Relaxed surfaces of YCo2Fe3 (P6/mmm)

Miller indices refer to the conventional cell with roughly a = 5.0 Å, c = 4.0 Å. A slab's termination, or an adsorbate's site, needn't be the most stable one. Unless it was free, the lattice is the bulk crystal's, which may come from another functional.

A (10-10) slab (6 Co, 9 Fe and 3 Y atoms, net moment 33.1 μB), relaxed in r2SCAN with the first 6 atoms held:
18
Lattice="3.9295 0 0 0 5.0577 0 0 0 26.9804" pbc="T T F"
Co 0 0 12.03
Fe 1.965 1.264 12.76
Fe 1.965 3.793 12.76
Co 0 2.529 13.49
Y 0 0 14.95
Fe 1.965 2.529 14.95
Co 0 2.529 7.827
Fe 1.965 1.283 8.432
Fe 1.965 3.775 8.432
Co 0 0 9.006
Fe 1.965 0 10.538
Y 0 2.529 10.53
Co 0 2.529 16.426
Fe 1.965 1.276 17.151
Fe 1.965 3.782 17.151
Co 0 0 17.827
Fe 1.965 0 19.18
Y 0 2.529 19.268

A (11-20) slab (10 Co, 15 Fe and 5 Y atoms, net moment 55.3 μB), relaxed in r2SCAN with the first 12 atoms held:
30
Lattice="3.9295 0 0 0 8.7603 0 0 0 26.6799" pbc="T T F"
Fe 1.965 2.19 11.443
Fe 1.965 6.57 11.443
Y 0 0 12.708
Co 0 2.92 12.708
Fe 1.965 4.38 12.708
Co 0 5.84 12.708
Fe 1.965 2.19 13.972
Fe 1.965 6.57 13.972
Fe 1.965 0 15.237
Co 0 1.46 15.237
Y 0 4.38 15.237
Co 0 7.3 15.237
Y 0 0 7.7
Fe 1.965 4.38 7.669
Co 0 2.975 7.848
Co 0 5.785 7.848
Fe 1.965 2.159 8.903
Fe 1.965 6.602 8.903
Fe 1.965 0 10.164
Co 0 1.448 10.177
Y 0 4.38 10.179
Co 0 7.312 10.177
Fe 1.965 2.169 16.522
Fe 1.965 6.591 16.522
Co 0 2.985 17.738
Co 0 5.775 17.738
Y 0 0 17.78
Fe 1.965 4.38 17.754
Fe 1.965 2.269 18.938
Fe 1.965 6.491 18.938

A (11-21) slab (20 Co, 30 Fe and 10 Y atoms, net moment 110.9 μB), relaxed in r2SCAN:
60
Lattice="8.7603 0 0 0 9.3459 0 0 0 25.9328" pbc="T T F"
Fe 0 9.001 7.709
Fe 2.168 0.396 8.715
Fe 6.593 0.396 8.715
Y 0 2.599 8.727
Y 4.38 7.264 8.744
Co 3.084 2.771 8.845
Co 5.676 2.771 8.845
Fe 2.138 5.029 8.785
Fe 6.623 5.029 8.785
Co 1.383 7.476 8.869
Co 7.377 7.476 8.869
Fe 0 5.743 9.745
Fe 4.38 1.041 9.789
Fe 2.187 1.791 10.794
Fe 6.573 1.791 10.794
Co 1.428 4.125 10.844
Co 7.332 4.125 10.844
Fe 2.208 6.439 10.835
Fe 6.552 6.439 10.835
Y 0 8.805 10.847
Co 2.93 8.783 10.805
Co 5.83 8.783 10.805
Y 4.38 4.111 10.884
Fe 0 2.444 11.882
Fe 4.38 7.124 11.895
Co 1.471 0.803 12.942
Y 4.38 0.806 12.946
Co 7.29 0.803 12.942
Fe 2.19 3.138 12.966
Fe 6.57 3.138 12.966
Y 0 5.469 12.987
Co 2.91 5.473 12.991
Co 5.851 5.473 12.991
Fe 2.19 7.811 12.966
Fe 6.57 7.811 12.966
Fe 0 8.498 14.038
Fe 4.38 3.832 14.05
Y 0 2.164 15.049
Co 2.952 2.15 15.089
Co 5.808 2.15 15.089
Fe 2.193 4.484 15.138
Fe 6.567 4.484 15.138
Co 1.45 6.839 15.127
Y 4.38 6.816 15.086
Co 7.31 6.839 15.127
Fe 2.172 9.182 15.098
Fe 6.588 9.182 15.098
Fe 0 5.235 16.144
Fe 4.38 0.532 16.188
Fe 2.242 1.247 17.147
Fe 6.518 1.247 17.147
Co 1.296 3.505 17.088
Co 7.464 3.505 17.088
Co 2.997 8.145 17.064
Co 5.763 8.145 17.064
Y 4.38 3.677 17.206
Fe 2.213 5.879 17.218
Fe 6.548 5.879 17.218
Y 0 8.357 17.188
Fe 4.38 6.62 18.224

A (10-11) slab (8 Co, 12 Fe and 4 Y atoms, net moment 44.8 μB), relaxed in r2SCAN with the first 8 atoms held:
24
Lattice="5.0577 0 0 2.5289 5.8845 0 0 0 26.0249" pbc="T T F"
Co 2.529 1.537 11.55
Fe 2.529 3.936 12.037
Co 5.058 0.45 12.525
Fe 1.264 2.306 13.5
Fe 3.793 2.306 13.5
Y 5.058 5.248 13.5
Co 2.529 4.161 14.475
Fe 5.058 0.676 14.962
Y 5.058 0.098 7.748
Fe 3.8 2.969 7.719
Fe 6.315 2.969 7.719
Co 5.058 4.736 8.746
Fe 2.529 1.283 9.048
Co 2.529 3.687 9.593
Y 5.058 2.605 10.581
Fe 3.787 5.573 10.572
Fe 6.329 5.573 10.572
Co 5.058 3.093 15.444
Y 2.529 1.965 16.361
Fe 3.796 4.95 16.437
Fe 6.32 4.95 16.437
Co 5.058 0.84 17.427
Fe 5.058 3.287 17.763
Co 5.058 5.793 18.197

A (20-21) slab (24 Co, 36 Fe and 12 Y atoms, net moment 133.3 μB), relaxed in r2SCAN:
72
Lattice="5.0577 0 0 0 17.9945 0 0 0 26.7781" pbc="T T F"
Y 0 0.083 7.819
Co 2.529 4.077 8.523
Co 0 13.189 8.466
Fe 1.239 6.133 8.593
Fe 3.819 6.133 8.593
Fe 1.275 15.269 8.63
Fe 3.782 15.269 8.63
Fe 2.529 1.663 8.702
Fe 0 10.75 8.652
Co 0 8.165 9.044
Co 2.529 17.277 9.043
Y 2.529 12.539 9.528
Y 0 3.451 9.584
Co 2.529 7.565 10.057
Co 0 16.582 10.201
Fe 1.277 9.643 10.437
Fe 3.781 9.643 10.437
Fe 2.529 5.155 10.544
Fe 0 14.161 10.521
Fe 1.254 0.659 10.569
Fe 3.804 0.659 10.569
Co 0 11.678 10.802
Co 2.529 2.698 10.902
Y 0 6.871 11.442
Y 2.529 15.876 11.501
Co 2.529 11.005 12.057
Co 0 2.025 12.186
Fe 2.529 8.561 12.356
Fe 1.267 13.081 12.402
Fe 3.791 13.081 12.402
Fe 1.263 4.079 12.461
Fe 3.795 4.079 12.461
Fe 0 17.587 12.475
Co 2.529 6.142 12.766
Co 0 15.159 12.772
Y 0 10.289 13.34
Y 2.529 1.308 13.438
Co 0 5.455 14.012
Co 2.529 14.433 14.006
Fe 1.266 7.518 14.317
Fe 3.791 7.518 14.317
Fe 2.529 12.005 14.303
Fe 0 3.037 14.422
Fe 1.262 16.511 14.376
Fe 3.796 16.511 14.376
Co 2.529 9.572 14.592
Co 0 0.593 14.721
Y 2.529 4.727 15.336
Y 0 13.716 15.277
Co 0 8.899 15.876
Co 2.529 17.914 15.976
Fe 0 6.442 16.234
Fe 1.275 10.938 16.21
Fe 3.783 10.938 16.21
Fe 1.252 1.955 16.341
Fe 3.806 1.955 16.341
Fe 2.529 15.431 16.258
Co 2.529 13.009 16.577
Co 0 4.032 16.721
Y 2.529 8.146 17.195
Y 0 17.053 17.25
Co 2.529 3.433 17.734
Co 0 12.314 17.735
Fe 2.529 0.848 18.127
Fe 0 9.934 18.076
Fe 1.253 14.323 18.148
Fe 3.804 14.323 18.148
Fe 1.29 5.464 18.185
Fe 3.768 5.464 18.185
Co 0 7.52 18.255
Co 2.529 16.403 18.312
Y 2.529 11.514 18.959

A (21-30) slab (14 Co, 21 Fe and 7 Y atoms, net moment 78.1 μB), relaxed in r2SCAN with the first 15 atoms held:
42
Lattice="3.9295 0 0 0 13.3815 0 0 0 27.1647" pbc="T T F"
Co 0 3.823 11.513
Y 0 0.956 12.065
Fe 1.965 7.647 12.065
Co 0 11.47 12.617
Fe 1.965 3.345 12.893
Fe 1.965 10.036 12.893
Co 0 8.602 13.168
Y 0 5.735 13.72
Fe 1.965 12.426 13.72
Co 0 2.867 14.272
Fe 1.965 1.434 14.548
Fe 1.965 8.124 14.548
Co 0 0 14.824
Fe 1.965 3.823 15.376
Y 0 10.514 15.376
Co 0 10.465 7.813
Fe 1.965 9.069 8.014
Co 0 7.722 8.428
Y 0 4.777 8.791
Fe 1.965 11.421 8.805
Co 0 1.907 9.535
Fe 1.965 0.496 9.588
Fe 1.965 7.11 9.601
Co 0 12.474 9.736
Fe 1.965 2.905 10.381
Y 0 9.594 10.407
Co 0 6.682 10.966
Fe 1.965 5.245 11.231
Fe 1.965 11.984 11.206
Co 0 7.646 15.916
Fe 1.965 6.24 16.212
Fe 1.965 12.935 16.223
Co 0 4.807 16.434
Fe 1.965 8.611 17.05
Y 0 1.911 17.066
Co 0 12.364 17.571
Fe 1.965 4.386 17.711
Fe 1.965 10.998 17.852
Co 0 9.636 18.096
Y 0 6.757 18.591
Fe 1.965 13.292 18.62
Fe 1.965 9.121 19.392

A (0001) slab (6 Co, 9 Fe and 3 Y atoms, net moment 33.3 μB), relaxed in r2SCAN with the first 6 atoms held:
18
Lattice="5.0577 0 0 -2.5289 4.3801 0 0 0 25.1238" pbc="T T F"
Fe 2.529 0 11.58
Fe -1.264 2.19 11.58
Fe 1.264 2.19 11.58
Y 0 0 13.544
Co 2.529 1.46 13.544
Co 0 2.92 13.544
Fe 2.529 0 7.683
Fe -1.264 2.19 7.683
Fe 1.264 2.19 7.683
Y 0 0 9.615
Co 2.529 1.46 9.601
Co 0 2.92 9.601
Fe 2.529 0 15.529
Fe -1.264 2.19 15.529
Fe 1.264 2.19 15.529
Co 2.529 1.46 17.344
Co 0 2.92 17.344
Y 0 0 17.407

A (30-31) slab (32 Co, 48 Fe and 16 Y atoms, net moment 178.4 μB), relaxed in r2SCAN:
96
Lattice="5.0577 0 0 0 25.1521 0 0 0 26.249" pbc="T T F"
Fe 2.529 1.879 7.787
Y 0 3.746 8.397
Fe 1.239 9.935 8.362
Fe 3.818 9.935 8.362
Fe 1.289 22.46 8.352
Fe 3.769 22.46 8.352
Co 0 11.982 8.493
Y 2.529 16.311 8.487
Co 2.529 24.54 8.483
Co 2.529 7.868 8.599
Co 0 20.413 8.581
Fe 2.529 5.485 9.057
Fe 0 18.046 9.119
Fe 1.236 1.055 9.624
Fe 3.822 1.055 9.624
Co 2.529 11.59 9.576
Co 0 24.093 9.582
Co 2.529 3.15 9.692
Y 0 7.417 9.682
Fe 1.264 13.697 9.681
Fe 3.793 13.697 9.681
Y 2.529 19.948 9.725
Co 0 15.743 9.827
Fe 2.529 9.268 10.411
Fe 0 21.777 10.423
Co 0 2.679 11.036
Fe 1.252 4.784 11.041
Fe 3.805 4.784 11.041
Y 0 11.104 11.04
Co 2.529 6.865 11.075
Co 2.529 15.21 11.088
Fe 1.278 17.33 11.114
Fe 3.78 17.33 11.114
Co 0 19.397 11.14
Y 2.529 23.625 11.051
Fe 0 0.293 11.692
Fe 2.529 12.863 11.73
Y 2.529 2.152 12.404
Co 0 6.367 12.443
Fe 1.267 8.449 12.439
Fe 3.791 8.449 12.439
Y 0 14.702 12.45
Co 2.529 10.538 12.478
Co 2.529 18.926 12.502
Fe 1.267 21.012 12.472
Fe 3.791 21.012 12.472
Co 0 23.107 12.46
Fe 0 4.013 13.092
Fe 2.529 16.562 13.157
Co 0 1.649 13.747
Y 2.529 5.873 13.799
Co 0 10.038 13.771
Fe 1.262 12.126 13.81
Fe 3.796 12.126 13.81
Co 2.529 14.208 13.806
Y 0 18.424 13.845
Co 2.529 22.621 13.789
Fe 1.262 24.716 13.777
Fe 3.796 24.716 13.777
Fe 0 7.713 14.519
Fe 2.529 20.282 14.557
Co 2.529 1.178 15.109
Fe 1.251 3.245 15.135
Fe 3.807 3.245 15.135
Co 0 5.365 15.161
Y 2.529 9.471 15.209
Co 0 13.71 15.174
Fe 1.277 15.792 15.208
Fe 3.781 15.792 15.208
Co 2.529 17.897 15.213
Y 0 22.103 15.198
Fe 0 11.307 15.838
Fe 2.529 23.95 15.826
Co 2.529 4.832 16.422
Y 0 0.628 16.524
Fe 1.265 6.878 16.568
Fe 3.793 6.878 16.568
Y 2.529 13.158 16.567
Co 0 17.426 16.557
Fe 1.293 19.521 16.625
Fe 3.764 19.521 16.625
Co 0 8.985 16.673
Co 2.529 21.634 16.667
Fe 2.529 2.529 17.13
Fe 0 15.09 17.192
Co 2.529 0.162 17.668
Co 0 12.707 17.65
Y 0 4.264 17.762
Co 2.529 8.594 17.756
Co 0 21.188 17.766
Fe 1.289 10.64 17.887
Fe 3.768 10.64 17.887
Y 2.529 16.83 17.852
Fe 1.24 23.267 17.897
Fe 3.818 23.267 17.897
Fe 0 18.697 18.462

A (21-32) slab (18 Co, 27 Fe and 9 Y atoms, net moment 100.3 μB), relaxed in r2SCAN with the first 18 atoms held:
54
Lattice="6.4048 0 0 1.5831 10.7358 0 0 0 26.2722" pbc="T T F"
Y 3.58 8.059 11.448
Fe 6.783 8.059 11.448
Co 5.577 10.147 11.87
Fe 1.79 0.455 12.081
Fe 5.784 5.823 12.081
Co 5.991 1.499 12.292
Y 1.583 3.588 12.714
Fe 4.786 3.588 12.714
Co 3.58 5.676 13.136
Fe 3.787 1.352 13.347
Fe 1.376 6.72 13.347
Co 5.577 7.764 13.558
Fe 4.372 9.852 13.98
Y 7.574 9.852 13.98
Co 1.583 1.205 14.402
Fe 5.784 2.249 14.613
Fe 3.373 7.617 14.613
Co 3.58 3.293 14.824
Fe 3.02 0.013 7.766
Y 6.321 0.022 7.835
Co 2.094 2.157 8.233
Fe 3.75 8.519 8.306
Fe 6.202 3.187 8.352
Co 3.939 4.023 8.612
Fe 2.814 6.28 8.904
Y 5.924 6.365 8.897
Co 1.665 8.337 9.458
Fe 5.826 9.372 9.483
Fe 1.776 4.069 9.565
Co 3.611 10.395 9.791
Fe 0.796 1.781 10.146
Y 4.002 1.79 10.206
Co 6.023 3.897 10.587
Fe 3.809 4.945 10.771
Fe 7.777 10.295 10.817
Co 1.579 5.975 10.989
Y 5.566 5.372 15.244
Fe 2.381 5.385 15.26
Co 1.174 7.481 15.703
Fe 1.38 3.137 15.866
Fe 5.363 8.5 15.901
Co 3.157 9.547 16.086
Y 3.621 0.901 16.435
Fe 0.391 0.923 16.526
Co 5.618 3.046 16.946
Fe 3.392 4.053 17.139
Co 1.065 5.084 17.213
Fe 7.389 9.416 17.167
Y 3.269 7.07 17.743
Fe 6.355 7.139 17.749
Co 5.221 9.411 18.054
Fe 2.987 10.247 18.307
Co 5.507 0.649 18.413
Fe 5.413 4.897 18.371

A (21-31) slab (14 Co, 21 Fe and 7 Y atoms, net moment 78.4 μB), relaxed in r2SCAN with the first 14 atoms held:
42
Lattice="6.4048 0 0 2.8247 8.9088 0 0 0 25.4711" pbc="T T F"
Co 6.819 3.335 11.21
Fe 4.615 2.301 11.464
Co 2.411 1.266 11.718
Fe 2.618 3.652 12.227
Fe 4.03 8.106 12.227
Y 7.233 8.106 12.227
Co 2.825 6.037 12.736
Fe 7.026 5.003 12.99
Co 4.822 3.968 13.244
Fe 3.616 1.9 13.753
Y 6.819 1.9 13.753
Fe 5.029 6.354 13.753
Co 5.236 8.739 14.261
Fe 3.032 7.705 14.515
Fe 4.657 4.474 7.686
Y 0.043 0.012 7.783
Fe 6.063 8.844 7.804
Co 4.805 6.733 8.35
Fe 2.617 5.783 8.42
Co 6.699 4.818 8.807
Y 2.455 2.749 9.117
Fe 5.569 2.691 9.172
Fe 7.04 7.139 9.154
Co 4.395 0.627 9.719
Fe 5.009 8.506 9.937
Co 2.814 7.458 10.191
Fe 6.625 0.966 10.677
Y 4.798 5.375 10.719
Fe 8.024 5.38 10.69
Co 7.239 6.689 14.756
Y 2.862 4.575 15.245
Fe 4.582 0.148 15.297
Fe 6.018 4.602 15.278
Co 4.843 2.491 15.879
Co 0.378 0.489 16.149
Fe 2.597 1.485 16.063
Fe 7.057 2.806 16.768
Y 5.161 7.234 16.786
Fe 8.346 7.296 16.762
Co 7.331 5.131 17.123
Fe 5.104 4.197 17.513
Co 2.729 3.391 17.639

A (11-22) slab (28 Co, 42 Fe and 14 Y atoms, net moment 156.4 μB), relaxed in r2SCAN:
84
Lattice="8.7603 0 0 0 12.8097 0 0 0 26.1607" pbc="T T F"
Fe 2.268 10.534 7.779
Fe 6.492 10.534 7.779
Fe 4.38 11.612 8.441
Co 1.326 1.934 8.543
Co 7.434 1.934 8.543
Fe 4.38 5.209 8.511
Y 4.38 8.306 8.517
Y 4.38 1.911 8.562
Co 1.305 8.483 8.584
Co 7.455 8.483 8.584
Fe 2.203 6.213 9.195
Fe 6.557 6.213 9.195
Fe 2.204 12.608 9.195
Fe 6.556 12.608 9.195
Fe 0 0.757 10.019
Y 0 3.936 10.027
Co 2.936 4.054 9.969
Co 5.825 4.054 9.969
Fe 0 7.181 10.032
Co 2.942 10.442 9.987
Co 5.818 10.442 9.987
Y 0 10.387 10.083
Fe 2.199 1.805 10.699
Fe 6.561 1.805 10.699
Fe 2.196 8.203 10.737
Fe 6.565 8.203 10.737
Fe 4.38 2.814 11.511
Co 1.465 5.98 11.495
Y 4.38 6.007 11.513
Co 7.296 5.98 11.495
Fe 4.38 9.189 11.523
Co 1.485 12.4 11.545
Y 4.38 12.434 11.54
Co 7.276 12.4 11.545
Fe 2.201 3.783 12.278
Fe 6.559 3.783 12.278
Fe 2.199 10.195 12.331
Fe 6.561 10.195 12.331
Y 0 1.583 13.08
Co 2.914 1.583 13.08
Co 5.846 1.583 13.08
Fe 0 4.777 13.058
Y 0 7.988 13.08
Co 2.926 7.988 13.08
Co 5.834 7.988 13.08
Fe 0 11.199 13.103
Fe 2.199 5.781 13.83
Fe 6.561 5.781 13.83
Fe 2.201 12.192 13.882
Fe 6.559 12.192 13.882
Fe 4.38 0.352 14.649
Y 4.38 3.541 14.62
Co 1.485 3.576 14.616
Co 7.276 3.576 14.616
Fe 4.38 6.787 14.637
Y 4.38 9.969 14.648
Co 1.465 9.996 14.665
Co 7.296 9.996 14.665
Fe 2.196 7.773 15.423
Fe 6.565 7.773 15.423
Fe 2.199 1.361 15.462
Fe 6.561 1.361 15.462
Fe 0 2.409 16.142
Y 0 5.589 16.078
Fe 0 8.795 16.129
Y 0 12.04 16.134
Co 2.942 5.534 16.174
Co 5.818 5.534 16.174
Co 2.936 11.922 16.191
Co 5.825 11.922 16.191
Fe 2.204 3.368 16.966
Fe 6.556 3.368 16.966
Fe 2.203 9.762 16.966
Fe 6.557 9.762 16.966
Co 1.326 1.232 17.618
Co 7.434 1.232 17.618
Y 4.38 1.255 17.599
Co 1.305 7.493 17.576
Co 7.455 7.493 17.576
Y 4.38 7.67 17.644
Fe 4.38 10.767 17.649
Fe 4.38 4.364 17.719
Fe 2.268 5.442 18.382
Fe 6.492 5.442 18.382
